Relaxed structures from a DFT study of In on W's site in free-standing monolayer 2H-WS2

They can include metastable forms and reference structures, such as a clean host or a free molecule. Learned potentials proposed many of the starting structures, and made any amorphous part.

A slab (InS72W35, net moment 3 μB), relaxed in HSE06:
108
Lattice="18.9535 0 0 -9.4768 16.4142 0 0 0 19" pbc="T T F"
S 6.327 1.827 7.942
S 9.477 1.826 7.941
S 12.628 1.827 7.941
S 0.001 2.004 7.91
S -1.594 4.633 7.927
S 1.595 4.632 7.928
S 4.746 4.565 7.942
S 7.9 4.561 7.942
S 11.054 4.561 7.942
S 14.209 4.565 7.941
S -3.163 7.313 7.938
S 0.001 7.323 7.939
S 3.164 7.312 7.939
S 6.321 7.293 7.941
S 9.477 7.292 7.943
S 12.634 7.294 7.941
S -4.725 10.018 7.939
S -1.574 10.034 7.937
S 1.575 10.033 7.938
S 4.726 10.017 7.939
S 7.896 10.021 7.942
S 11.058 10.022 7.942
S -6.262 12.717 7.929
S 6.263 12.716 7.928
S -3.135 12.752 7.939
S 0 12.761 7.938
S 3.135 12.752 7.939
S -7.741 15.412 7.912
S 7.741 15.411 7.91
S -4.667 15.479 7.928
S -1.562 15.497 7.939
S 1.562 15.497 7.939
S 4.667 15.478 7.928
S 3.157 1.822 7.965
S 15.799 1.822 7.964
S 9.477 12.77 7.965
In -0.001 0 9.498
W 9.477 0.001 9.501
W 4.75 2.742 9.501
W 7.903 2.737 9.501
W 11.052 2.737 9.5
W 14.205 2.742 9.5
W -1.603 2.853 9.5
W 1.605 2.853 9.501
W -3.17 5.501 9.5
W 0.001 5.512 9.5
W 3.171 5.501 9.501
W 6.322 5.474 9.501
W 9.477 5.471 9.501
W 12.633 5.474 9.501
W -4.739 8.206 9.501
W -1.581 8.221 9.501
W 1.582 8.221 9.501
W 4.74 8.206 9.501
W 7.897 8.202 9.501
W 11.058 8.202 9.501
W -6.298 10.918 9.501
W -3.147 10.934 9.501
W 0 10.943 9.501
W 3.148 10.934 9.501
W 6.298 10.918 9.501
W 9.477 10.93 9.501
W -7.808 13.598 9.502
W 7.808 13.598 9.501
W -4.703 13.658 9.501
W -1.566 13.673 9.501
W 1.566 13.673 9.501
W 4.703 13.657 9.501
W -6.204 16.377 9.502
W -3.127 16.409 9.501
W 3.128 16.409 9.5
W 6.204 16.376 9.5
S 3.157 1.822 11.038
S 15.799 1.821 11.036
S 9.477 12.77 11.038
S 6.327 1.827 11.06
S 9.477 1.826 11.061
S 12.628 1.827 11.059
S 0 2.002 11.09
S -1.594 4.633 11.073
S 1.595 4.632 11.074
S 4.746 4.565 11.06
S 7.901 4.561 11.059
S 11.055 4.561 11.059
S 14.209 4.565 11.059
S -3.163 7.313 11.063
S 0 7.323 11.062
S 3.164 7.312 11.063
S 6.321 7.293 11.061
S 9.478 7.292 11.059
S 12.634 7.293 11.061
S -4.725 10.018 11.063
S -1.574 10.033 11.064
S 1.575 10.033 11.064
S 4.726 10.017 11.063
S 7.896 10.021 11.06
S 11.058 10.022 11.06
S -6.262 12.717 11.075
S 6.262 12.716 11.074
S -3.134 12.752 11.063
S 0 12.761 11.064
S 3.135 12.752 11.063
S -7.743 15.413 11.09
S 7.742 15.413 11.09
S -4.667 15.479 11.075
S -1.561 15.497 11.063
S 1.562 15.497 11.063
S 4.668 15.479 11.074

A slab (InS72W35, net moment 1 μB), relaxed in HSE06:
108
Lattice="18.9535 0 0 -9.4768 16.4142 0 0 0 19" pbc="T T F"
S 6.325 1.828 7.942
S 9.476 1.827 7.94
S 12.626 1.827 7.941
S 0.004 2.005 7.913
S -1.596 4.629 7.931
S 1.595 4.636 7.928
S 4.745 4.566 7.941
S 7.899 4.561 7.942
S 11.053 4.561 7.942
S 14.207 4.565 7.941
S -3.165 7.312 7.938
S -0.001 7.324 7.938
S 3.162 7.314 7.938
S 6.319 7.294 7.94
S 9.476 7.292 7.942
S 12.632 7.294 7.94
S -4.727 10.018 7.939
S -1.576 10.034 7.937
S 1.573 10.034 7.937
S 4.723 10.018 7.938
S 7.894 10.022 7.941
S 11.056 10.022 7.942
S -6.263 12.716 7.929
S 6.259 12.714 7.929
S -3.135 12.752 7.938
S -0.001 12.762 7.937
S 3.133 12.753 7.938
S -7.733 15.407 7.905
S 7.742 15.407 7.913
S -4.667 15.479 7.929
S -1.562 15.498 7.939
S 1.562 15.498 7.939
S 4.67 15.481 7.932
S 3.155 1.82 7.964
S 15.794 1.823 7.961
S 9.478 12.771 7.965
W 9.476 0.002 9.501
W 4.747 2.743 9.5
W 7.901 2.738 9.501
W 11.051 2.738 9.501
W 14.204 2.742 9.501
W -1.606 2.842 9.501
W 1.599 2.853 9.5
W -3.172 5.5 9.501
W 0 5.515 9.5
W 3.171 5.503 9.5
W 6.321 5.474 9.5
W 9.476 5.472 9.501
W 12.631 5.474 9.501
W -1.582 8.221 9.5
W 1.58 8.222 9.5
W 4.738 8.207 9.5
W 7.896 8.202 9.501
W 11.056 8.202 9.501
W 14.213 8.206 9.501
W -6.299 10.918 9.501
W -3.149 10.934 9.501
W -0.001 10.943 9.501
W 3.146 10.935 9.501
W 6.296 10.916 9.501
W 9.474 10.931 9.501
W -7.81 13.599 9.501
W 7.805 13.602 9.501
W -4.702 13.657 9.501
W -1.567 13.673 9.501
W 1.566 13.673 9.501
W 4.7 13.656 9.501
In -9.469 16.41 9.499
W -6.205 16.378 9.5
W -3.128 16.41 9.501
W 3.127 16.411 9.501
W 6.212 16.383 9.501
S 3.155 1.82 11.036
S 15.795 1.823 11.04
S 9.478 12.771 11.037
S 6.325 1.828 11.059
S 9.476 1.827 11.061
S 12.626 1.827 11.06
S 0.004 2.005 11.087
S -1.595 4.629 11.07
S 1.595 4.636 11.072
S 4.744 4.566 11.06
S 7.899 4.561 11.059
S 11.053 4.561 11.059
S 14.207 4.565 11.06
S -3.164 7.312 11.063
S -0.001 7.324 11.063
S 3.162 7.314 11.063
S 6.319 7.294 11.06
S 9.476 7.292 11.059
S 12.632 7.294 11.061
S -4.727 10.017 11.063
S -1.576 10.033 11.064
S 1.573 10.034 11.064
S 4.723 10.017 11.063
S 7.894 10.021 11.06
S 11.056 10.022 11.059
S -6.263 12.717 11.072
S 6.259 12.714 11.073
S -3.135 12.752 11.063
S -0.001 12.762 11.064
S 3.133 12.752 11.063
S -7.733 15.407 11.095
S 7.743 15.408 11.087
S -4.668 15.479 11.072
S -1.562 15.498 11.063
S 1.562 15.498 11.063
S 4.67 15.481 11.07

A slab (InS72W35, charge +2, net moment 1 μB), relaxed in HSE06:
108
Lattice="18.9535 0 0 -9.4768 16.4142 0 0 0 19" pbc="T T F"
S 6.322 1.83 7.938
S 9.478 1.827 7.937
S 12.633 1.831 7.941
S -0.001 2.055 7.919
S 4.747 4.558 7.94
S 7.9 4.558 7.941
S 11.054 4.559 7.942
S 14.206 4.559 7.942
S -1.6 4.663 7.922
S 1.598 4.661 7.922
S -3.168 7.318 7.94
S 0.001 7.337 7.939
S 3.169 7.317 7.939
S 6.322 7.29 7.937
S 9.477 7.285 7.939
S 12.632 7.29 7.938
S -4.727 10.016 7.937
S -1.575 10.038 7.937
S 1.578 10.038 7.937
S 4.729 10.017 7.937
S 7.897 10.011 7.939
S 11.059 10.011 7.939
S -6.268 12.711 7.93
S 6.27 12.712 7.931
S -3.133 12.751 7.937
S 0.002 12.764 7.936
S 3.137 12.752 7.938
S -7.735 15.409 7.914
S 7.733 15.41 7.915
S -4.659 15.472 7.923
S -1.562 15.501 7.94
S 1.565 15.501 7.941
S 4.659 15.474 7.926
S 3.126 1.813 7.97
S 15.826 1.815 7.972
S 9.478 12.748 7.954
In 0 0.001 9.498
W 6.343 0.003 9.5
W 9.478 0.007 9.502
W 12.612 0.004 9.503
W 4.742 2.735 9.501
W 7.901 2.733 9.501
W 11.052 2.734 9.503
W 14.212 2.738 9.504
W -1.592 2.901 9.503
W 1.592 2.898 9.502
W -3.177 5.502 9.503
W 0 5.526 9.503
W 3.176 5.5 9.502
W 6.319 5.473 9.501
W 9.477 5.468 9.501
W 12.634 5.473 9.503
W -1.583 8.228 9.503
W 1.585 8.228 9.502
W 4.747 8.206 9.501
W 7.898 8.194 9.501
W 11.057 8.194 9.501
W 14.208 8.206 9.502
W -6.301 10.911 9.501
W -3.15 10.934 9.502
W 0.002 10.946 9.502
W 3.152 10.935 9.502
W 6.304 10.912 9.501
W 9.478 10.917 9.5
W -7.826 13.588 9.5
W 7.829 13.588 9.501
W -4.703 13.656 9.5
W -1.565 13.673 9.501
W 1.569 13.673 9.502
W 4.705 13.657 9.502
W -6.2 16.342 9.5
W 6.199 16.344 9.502
S 3.127 1.812 11.032
S 15.826 1.815 11.034
S 9.479 12.748 11.047
S 6.321 1.829 11.063
S 9.477 1.827 11.066
S 12.632 1.831 11.066
S 0 2.053 11.085
S 4.748 4.558 11.062
S 7.899 4.558 11.061
S 11.053 4.559 11.062
S 14.206 4.56 11.065
S -1.6 4.663 11.084
S 1.599 4.661 11.082
S -3.169 7.319 11.065
S 0.001 7.337 11.066
S 3.17 7.317 11.064
S 6.323 7.29 11.065
S 9.477 7.285 11.063
S 12.631 7.291 11.066
S -4.727 10.017 11.066
S -1.575 10.039 11.067
S 1.578 10.038 11.067
S 4.73 10.017 11.066
S 7.897 10.012 11.063
S 11.059 10.012 11.063
S -6.268 12.711 11.071
S 6.271 12.712 11.071
S -3.134 12.751 11.065
S 0.001 12.764 11.067
S 3.137 12.751 11.066
S -7.734 15.409 11.085
S 7.737 15.41 11.086
S -4.659 15.472 11.077
S -1.563 15.501 11.062
S 1.564 15.501 11.064
S 4.66 15.473 11.079

A slab (InS72W35, charge -1), relaxed in r2SCAN+rVV10:
108
Lattice="19.0199 0 0 -9.5099 16.4717 0 0 0 19" pbc="T T F"
S 6.347 1.835 7.932
S 9.511 1.834 7.931
S 12.676 1.835 7.932
S 0.001 2.019 7.906
S -1.6 4.644 7.927
S 1.601 4.644 7.927
S 4.761 4.582 7.932
S 7.928 4.579 7.932
S 11.095 4.578 7.933
S 14.261 4.58 7.932
S -3.173 7.339 7.929
S 3.174 7.339 7.928
S 6.342 7.323 7.931
S 9.511 7.321 7.932
S 12.68 7.322 7.931
S 0.001 7.351 7.928
S -4.742 10.057 7.929
S -1.58 10.071 7.928
S 1.581 10.071 7.928
S 4.743 10.057 7.929
S 7.926 10.063 7.932
S 11.096 10.063 7.932
S -6.29 12.767 7.927
S -3.145 12.8 7.928
S 0 12.808 7.928
S 3.146 12.799 7.928
S 6.29 12.766 7.927
S -7.763 15.466 7.905
S -4.689 15.539 7.927
S 4.689 15.539 7.927
S 7.763 15.465 7.906
S -1.568 15.554 7.929
S 1.57 15.554 7.929
S 3.166 1.829 7.952
S 15.859 1.828 7.954
S 9.511 12.822 7.953
In 0 0.002 9.503
W 9.51 0.002 9.495
W 7.929 2.749 9.495
W 11.093 2.748 9.495
W -1.603 2.845 9.499
W 1.608 2.842 9.499
W 4.762 2.751 9.496
W 14.261 2.75 9.497
W -3.181 5.522 9.496
W 0.001 5.539 9.497
W 3.182 5.522 9.496
W 6.344 5.495 9.494
W 9.511 5.493 9.494
W 12.679 5.495 9.495
W -4.754 8.239 9.495
W 4.755 8.238 9.495
W 7.925 8.236 9.495
W 11.097 8.235 9.495
W -1.584 8.252 9.495
W 1.586 8.252 9.495
W -6.32 10.959 9.496
W -3.158 10.976 9.495
W 0 10.983 9.495
W 3.159 10.976 9.495
W 6.321 10.958 9.496
W 9.511 10.977 9.496
W -7.851 13.664 9.499
W -4.715 13.706 9.497
W -1.572 13.722 9.495
W 1.573 13.722 9.495
W 4.715 13.705 9.497
W 7.852 13.663 9.498
W -6.246 16.445 9.498
W 6.246 16.442 9.499
W -3.138 16.469 9.496
W 3.139 16.47 9.496
S 3.168 1.831 11.044
S 15.856 1.829 11.043
S 9.511 12.819 11.043
S 6.348 1.836 11.059
S 9.511 1.834 11.058
S 12.675 1.836 11.06
S 0.001 2.023 11.095
S -1.6 4.647 11.068
S 1.602 4.646 11.066
S 4.762 4.582 11.059
S 7.928 4.579 11.057
S 11.094 4.579 11.057
S 14.26 4.581 11.06
S -3.173 7.34 11.062
S 3.174 7.34 11.062
S 6.343 7.322 11.058
S 9.511 7.321 11.057
S 12.679 7.322 11.059
S 0.001 7.353 11.064
S -4.742 10.057 11.062
S -1.58 10.071 11.062
S 1.581 10.071 11.062
S 4.742 10.056 11.062
S 7.925 10.061 11.059
S 11.096 10.061 11.059
S -6.288 12.766 11.067
S -3.144 12.799 11.063
S 0 12.808 11.063
S 3.144 12.798 11.064
S 6.289 12.765 11.067
S -7.759 15.465 11.095
S -4.687 15.539 11.067
S 4.687 15.538 11.068
S 7.76 15.464 11.094
S -1.568 15.554 11.062
S 1.569 15.553 11.062

A slab (InS72W35, charge -1, net moment 2 μB), relaxed in r2SCAN+rVV10:
108
Lattice="19.0199 0 0 -9.5099 16.4717 0 0 0 19" pbc="T T F"
S 3.193 1.843 7.945
S 6.356 1.833 7.943
S 9.514 1.833 7.942
S 12.677 1.833 7.941
S -0.008 1.999 7.905
S 1.603 4.627 7.933
S 4.766 4.587 7.943
S 7.932 4.579 7.943
S 11.097 4.577 7.944
S 14.263 4.581 7.941
S -1.597 4.652 7.925
S -3.171 7.34 7.939
S 0.004 7.347 7.938
S 3.174 7.335 7.938
S 6.345 7.322 7.942
S 9.513 7.321 7.944
S 12.681 7.321 7.942
S -4.739 10.055 7.939
S -1.579 10.069 7.937
S 1.58 10.067 7.937
S 4.741 10.051 7.938
S 7.927 10.061 7.942
S 11.099 10.061 7.941
S -6.279 12.762 7.925
S -3.145 12.801 7.938
S -0.001 12.806 7.937
S 3.142 12.794 7.937
S 6.28 12.759 7.923
S -7.781 15.462 7.905
S -4.701 15.545 7.934
S 4.681 15.529 7.923
S 7.766 15.463 7.906
S -1.571 15.552 7.938
S 1.566 15.551 7.938
S 15.863 1.824 7.963
S 9.512 12.826 7.964
In 0.018 0.009 9.497
W 3.262 0.012 9.502
W 9.509 0 9.505
W 7.935 2.749 9.506
W 11.096 2.746 9.505
W 14.263 2.749 9.503
W 1.641 2.819 9.501
W 4.772 2.755 9.504
W -1.591 2.862 9.5
W -3.177 5.521 9.504
W 0.002 5.529 9.503
W 3.179 5.519 9.504
W 6.349 5.496 9.506
W 9.514 5.492 9.507
W 12.682 5.494 9.505
W -4.752 8.237 9.505
W 1.589 8.248 9.505
W 4.755 8.234 9.505
W 7.927 8.236 9.506
W 11.099 8.235 9.506
W -1.582 8.25 9.505
W -6.317 10.96 9.504
W -3.156 10.976 9.505
W 0 10.981 9.505
W 3.158 10.971 9.504
W 6.319 10.957 9.504
W 9.513 10.977 9.503
W 7.828 13.646 9.5
W -7.825 13.662 9.5
W -4.72 13.708 9.503
W -1.572 13.723 9.505
W 1.571 13.72 9.504
W 4.716 13.703 9.502
W 6.224 16.428 9.5
W -3.141 16.464 9.505
W 3.14 16.464 9.503
S 15.865 1.822 11.038
S 9.511 12.829 11.038
S 3.191 1.842 11.059
S 6.355 1.833 11.067
S 9.515 1.832 11.069
S 12.679 1.832 11.066
S -0.009 1.996 11.094
S -1.596 4.648 11.079
S 1.602 4.625 11.072
S 4.765 4.587 11.067
S 7.931 4.578 11.069
S 11.098 4.577 11.067
S 14.264 4.579 11.067
S -3.171 7.338 11.07
S 0.004 7.345 11.07
S 3.174 7.334 11.072
S 6.345 7.322 11.069
S 9.513 7.322 11.068
S 12.682 7.321 11.069
S -4.74 10.056 11.07
S -1.579 10.069 11.072
S 1.58 10.067 11.072
S 4.742 10.052 11.07
S 7.927 10.064 11.067
S 11.098 10.063 11.067
S -6.282 12.765 11.08
S -3.147 12.802 11.07
S 0 12.806 11.072
S 3.144 12.795 11.07
S 6.281 12.761 11.081
S -7.785 15.464 11.095
S -4.704 15.546 11.073
S 4.684 15.53 11.08
S 7.768 15.465 11.093
S -1.571 15.552 11.072
S 1.568 15.551 11.07

A slab (InS72W35, charge -1, net moment 2 μB), relaxed in HSE06:
108
Lattice="18.9535 0 0 -9.4768 16.4142 0 0 0 19" pbc="T T F"
S 3.186 1.839 7.946
S 6.334 1.826 7.942
S 9.48 1.826 7.941
S 12.632 1.825 7.942
S -0.009 1.994 7.908
S -1.591 4.633 7.927
S 1.597 4.607 7.935
S 4.749 4.572 7.942
S 7.903 4.563 7.941
S 11.058 4.561 7.942
S 14.213 4.563 7.941
S -3.161 7.313 7.938
S 0.003 7.318 7.938
S 3.161 7.308 7.937
S 6.321 7.297 7.941
S 9.479 7.295 7.942
S 12.636 7.295 7.941
S -4.724 10.02 7.938
S -1.576 10.033 7.936
S 1.572 10.031 7.937
S 4.722 10.015 7.938
S 7.896 10.027 7.942
S 11.058 10.027 7.941
S -6.26 12.719 7.927
S 3.128 12.749 7.937
S 6.254 12.714 7.925
S -3.137 12.757 7.938
S -0.004 12.76 7.937
S -7.754 15.409 7.908
S 7.733 15.407 7.915
S -4.689 15.493 7.935
S -1.568 15.497 7.937
S 1.558 15.496 7.938
S 4.661 15.473 7.925
S 15.809 1.816 7.969
S 9.477 12.782 7.969
In 0.026 0.014 9.501
W 3.251 0.018 9.5
W 9.473 -0.001 9.5
W 4.757 2.747 9.5
W 7.907 2.74 9.5
W 11.056 2.736 9.5
W 14.211 2.739 9.5
W 1.641 2.806 9.5
W -1.585 2.854 9.5
W -3.167 5.5 9.5
W 0 5.508 9.5
W 3.166 5.499 9.5
W 6.327 5.478 9.5
W 9.48 5.473 9.5
W 12.636 5.474 9.5
W -4.737 8.208 9.5
W -1.578 8.22 9.499
W 1.581 8.218 9.5
W 4.736 8.204 9.5
W 7.898 8.207 9.5
W 11.059 8.206 9.5
W -6.297 10.921 9.5
W -3.147 10.937 9.499
W -0.002 10.941 9.499
W 3.144 10.932 9.5
W 6.293 10.917 9.5
W 9.478 10.937 9.5
W -7.797 13.614 9.5
W 7.795 13.596 9.5
W -4.706 13.66 9.5
W -1.569 13.675 9.5
W 1.562 13.671 9.5
W 4.695 13.653 9.5
W -3.131 16.406 9.5
W 3.125 16.405 9.5
W 6.196 16.367 9.5
S 15.809 1.816 11.03
S 9.477 12.782 11.03
S 3.186 1.839 11.053
S 6.334 1.826 11.057
S 9.48 1.826 11.059
S 12.632 1.825 11.057
S -0.009 1.994 11.092
S -1.591 4.633 11.072
S 1.597 4.607 11.064
S 4.749 4.572 11.057
S 7.903 4.563 11.058
S 11.057 4.561 11.057
S 14.213 4.563 11.058
S -3.161 7.313 11.061
S 0.003 7.318 11.061
S 3.161 7.308 11.062
S 6.321 7.297 11.058
S 9.479 7.295 11.057
S 12.636 7.295 11.059
S -4.724 10.02 11.061
S -1.575 10.033 11.063
S 1.572 10.031 11.062
S 4.722 10.015 11.061
S 7.896 10.027 11.057
S 11.058 10.027 11.058
S -6.259 12.719 11.072
S 3.128 12.749 11.062
S 6.254 12.714 11.075
S -3.137 12.757 11.061
S -0.004 12.76 11.062
S -7.754 15.409 11.092
S 7.733 15.407 11.085
S -4.689 15.493 11.064
S -1.568 15.497 11.063
S 1.558 15.495 11.061
S 4.661 15.473 11.075

A slab (InS72W35, charge -1), relaxed in HSE06:
108
Lattice="18.9535 0 0 -9.4768 16.4142 0 0 0 19" pbc="T T F"
S 3.18 1.835 7.949
S 6.333 1.827 7.943
S 9.48 1.826 7.941
S 12.631 1.825 7.942
S -0.006 2.002 7.907
S -1.592 4.632 7.929
S 1.598 4.612 7.935
S 4.749 4.571 7.942
S 7.903 4.563 7.942
S 11.057 4.561 7.943
S 14.212 4.563 7.941
S -3.161 7.313 7.939
S 0.002 7.32 7.938
S 3.162 7.309 7.937
S 6.321 7.297 7.941
S 9.479 7.295 7.943
S 12.636 7.295 7.941
S -4.725 10.02 7.939
S -1.575 10.033 7.937
S 1.573 10.031 7.937
S 4.722 10.016 7.938
S 7.897 10.026 7.942
S 11.058 10.027 7.942
S -6.261 12.719 7.93
S 3.129 12.749 7.937
S 6.256 12.714 7.927
S -3.137 12.756 7.938
S -0.003 12.76 7.937
S -7.745 15.407 7.906
S 7.734 15.407 7.917
S -4.684 15.491 7.936
S -1.566 15.497 7.937
S 1.559 15.496 7.938
S 4.662 15.475 7.927
S 15.807 1.819 7.967
S 9.479 12.78 7.967
In 0.029 0.016 9.499
W 3.252 0.008 9.5
W 9.474 -0.001 9.5
W 4.756 2.745 9.5
W 7.907 2.74 9.5
W 11.056 2.737 9.5
W 14.21 2.739 9.5
W -1.587 2.849 9.5
W 1.633 2.812 9.5
W -3.168 5.501 9.5
W 0.001 5.511 9.5
W 3.168 5.501 9.5
W 6.326 5.477 9.5
W 9.48 5.473 9.5
W 12.636 5.475 9.5
W -4.737 8.208 9.5
W -1.578 8.22 9.5
W 1.581 8.219 9.5
W 4.736 8.205 9.5
W 7.898 8.206 9.5
W 11.059 8.205 9.5
W -6.297 10.92 9.5
W -3.147 10.937 9.5
W -0.002 10.942 9.5
W 3.144 10.932 9.5
W 6.294 10.916 9.5
W 9.477 10.937 9.5
W -7.804 13.615 9.5
W 7.801 13.6 9.5
W -4.704 13.66 9.5
W -1.569 13.674 9.5
W 1.563 13.671 9.5
W 4.694 13.653 9.5
W -3.129 16.407 9.5
W 3.124 16.407 9.5
W 6.203 16.37 9.499
S 15.808 1.819 11.032
S 9.478 12.78 11.033
S 3.18 1.836 11.051
S 6.333 1.827 11.058
S 9.48 1.826 11.059
S 12.632 1.825 11.058
S -0.006 2.003 11.093
S -1.592 4.632 11.07
S 1.597 4.612 11.064
S 4.749 4.571 11.058
S 7.903 4.563 11.059
S 11.057 4.561 11.057
S 14.212 4.563 11.058
S -3.161 7.313 11.061
S 0.002 7.32 11.062
S 3.162 7.309 11.063
S 6.321 7.297 11.059
S 9.479 7.295 11.058
S 12.636 7.295 11.059
S -4.724 10.02 11.062
S -1.575 10.033 11.063
S 1.573 10.031 11.063
S 4.722 10.016 11.062
S 7.896 10.026 11.058
S 11.057 10.026 11.059
S -6.261 12.72 11.071
S 3.129 12.749 11.063
S 6.256 12.714 11.072
S -3.136 12.756 11.062
S -0.003 12.76 11.063
S -7.746 15.408 11.094
S 7.734 15.408 11.082
S -4.684 15.491 11.065
S -1.566 15.497 11.063
S 1.559 15.496 11.062
S 4.662 15.475 11.072

A slab (InS72W35, charge -2, net moment 1 μB), relaxed in r2SCAN+rVV10:
108
Lattice="19.0199 0 0 -9.5099 16.4717 0 0 0 19" pbc="T T F"
S 6.35 1.83 7.938
S 9.514 1.829 7.937
S 12.678 1.829 7.938
S 0.006 2.004 7.907
S -1.594 4.639 7.926
S 1.602 4.639 7.926
S 4.761 4.581 7.938
S 7.929 4.575 7.938
S 11.098 4.574 7.939
S 14.266 4.578 7.938
S -3.169 7.337 7.934
S 0.003 7.347 7.933
S 3.174 7.337 7.933
S 6.343 7.32 7.937
S 9.513 7.318 7.938
S 12.683 7.319 7.937
S -4.739 10.056 7.933
S -1.578 10.068 7.932
S 1.582 10.068 7.932
S 4.743 10.055 7.933
S 7.924 10.059 7.938
S 11.101 10.059 7.938
S -6.291 12.769 7.926
S -3.145 12.797 7.934
S 0.002 12.804 7.932
S 3.149 12.796 7.933
S 6.293 12.766 7.926
S -7.776 15.471 7.905
S -4.693 15.536 7.926
S -1.568 15.549 7.933
S 1.572 15.548 7.933
S 4.695 15.534 7.926
S 7.778 15.465 7.907
S 3.175 1.83 7.954
S 15.858 1.826 7.957
S 9.513 12.809 7.954
W 4.764 2.748 9.5
W 7.932 2.744 9.5
W 11.096 2.743 9.5
W 14.264 2.746 9.5
W -1.609 2.845 9.5
W 1.623 2.843 9.5
W -3.172 5.52 9.5
W 0.003 5.532 9.5
W 3.178 5.522 9.5
W 6.345 5.493 9.5
W 9.513 5.489 9.5
W 12.682 5.492 9.5
W -4.75 8.237 9.5
W 1.588 8.25 9.5
W 4.754 8.237 9.5
W 7.926 8.232 9.5
W 11.1 8.231 9.5
W -1.582 8.25 9.5
W -6.314 10.962 9.5
W -3.155 10.973 9.5
W 0.002 10.981 9.5
W 3.159 10.973 9.5
W 6.317 10.96 9.5
W 9.512 10.973 9.5
W -7.856 13.648 9.5
W 7.859 13.645 9.5
W -4.718 13.706 9.5
W -1.57 13.718 9.5
W 1.574 13.718 9.5
W 4.721 13.704 9.5
W 6.242 16.443 9.5
In -9.507 16.47 9.501
W -6.237 16.452 9.5
W -3.14 16.46 9.5
W 0.002 16.467 9.5
W 3.144 16.459 9.5
S 3.175 1.83 11.045
S 15.858 1.826 11.043
S 9.513 12.809 11.045
S 6.35 1.83 11.061
S 9.513 1.829 11.062
S 12.678 1.829 11.062
S 0.006 2.004 11.093
S -1.594 4.639 11.074
S 1.602 4.639 11.074
S 4.761 4.581 11.061
S 7.929 4.575 11.061
S 11.098 4.574 11.061
S 14.265 4.578 11.062
S -3.169 7.337 11.066
S 0.003 7.347 11.066
S 3.174 7.338 11.066
S 6.343 7.32 11.062
S 9.513 7.318 11.061
S 12.683 7.319 11.062
S -4.739 10.056 11.066
S -1.578 10.069 11.067
S 1.582 10.069 11.067
S 4.743 10.055 11.066
S 7.924 10.059 11.061
S 11.101 10.059 11.061
S -6.291 12.769 11.073
S -3.145 12.798 11.066
S 0.002 12.804 11.067
S 3.149 12.796 11.066
S 6.293 12.766 11.074
S -7.775 15.471 11.095
S -4.693 15.536 11.073
S -1.568 15.549 11.066
S 1.572 15.548 11.066
S 4.695 15.533 11.074
S 7.777 15.465 11.093

A slab (InS72W35, charge -2, net moment 1 μB), relaxed in HSE06:
108
Lattice="18.9535 0 0 -9.4768 16.4142 0 0 0 19" pbc="T T F"
S 6.329 1.825 7.945
S 9.481 1.823 7.943
S 12.637 1.822 7.944
S 0.005 2.005 7.917
S -1.588 4.638 7.928
S 1.597 4.625 7.931
S 4.744 4.572 7.945
S 7.901 4.56 7.944
S 11.059 4.558 7.945
S 14.217 4.559 7.944
S -3.162 7.316 7.94
S 0.001 7.327 7.939
S 3.16 7.316 7.938
S 6.318 7.295 7.944
S 9.478 7.291 7.944
S 12.638 7.292 7.943
S -4.729 10.025 7.94
S -1.579 10.038 7.938
S 1.57 10.036 7.938
S 4.721 10.02 7.938
S 7.889 10.019 7.945
S 11.061 10.02 7.945
S -6.284 12.733 7.934
S 3.132 12.75 7.939
S 6.27 12.719 7.931
S -3.146 12.759 7.941
S -0.005 12.762 7.938
S -7.763 15.425 7.896
S 7.743 15.407 7.917
S -4.693 15.49 7.934
S -1.57 15.497 7.939
S 1.56 15.494 7.94
S 4.666 15.471 7.927
S 3.176 1.833 7.956
S 15.82 1.809 7.973
S 9.477 12.747 7.956
W 3.252 0.004 9.501
W 4.751 2.746 9.501
W 7.906 2.737 9.501
W 11.059 2.733 9.501
W 14.218 2.734 9.501
W 1.637 2.833 9.501
W -1.58 2.859 9.5
W -3.165 5.503 9.501
W 0.002 5.518 9.501
W 3.164 5.509 9.501
W 6.323 5.475 9.502
W 9.48 5.47 9.502
W 12.64 5.47 9.501
W -4.738 8.211 9.501
W -1.58 8.225 9.501
W 1.58 8.225 9.501
W 4.734 8.21 9.501
W 7.896 8.2 9.501
W 11.06 8.199 9.501
W -6.297 10.929 9.501
W -3.152 10.939 9.501
W -0.005 10.945 9.501
W 3.144 10.934 9.501
W 6.288 10.92 9.501
W 9.474 10.927 9.501
W 7.841 13.58 9.5
W 11.1 13.595 9.501
W -4.716 13.665 9.501
W -1.572 13.674 9.501
W 1.564 13.669 9.501
W 4.699 13.653 9.501
In -9.45 16.399 9.498
W -3.137 16.403 9.501
W -0.003 16.411 9.501
W 3.128 16.403 9.501
W 6.211 16.353 9.5
S 3.176 1.833 11.046
S 15.82 1.809 11.028
S 9.477 12.747 11.046
S 6.329 1.825 11.057
S 9.481 1.823 11.059
S 12.638 1.822 11.058
S 0.005 2.004 11.083
S -1.588 4.637 11.074
S 1.596 4.624 11.071
S 4.744 4.572 11.058
S 7.901 4.56 11.059
S 11.06 4.557 11.057
S 14.218 4.558 11.058
S -3.162 7.316 11.062
S 0.001 7.326 11.063
S 3.16 7.316 11.064
S 6.318 7.295 11.059
S 9.478 7.291 11.059
S 12.638 7.292 11.059
S -4.729 10.026 11.063
S -1.579 10.038 11.064
S 1.57 10.036 11.064
S 4.721 10.02 11.064
S 7.889 10.02 11.058
S 11.061 10.02 11.057
S -6.284 12.734 11.068
S 6.27 12.719 11.07
S -3.146 12.759 11.061
S -0.005 12.762 11.064
S 3.132 12.75 11.063
S -7.764 15.425 11.104
S 7.744 15.408 11.082
S -4.693 15.49 11.068
S -1.57 15.497 11.063
S 1.56 15.494 11.062
S 4.667 15.471 11.073
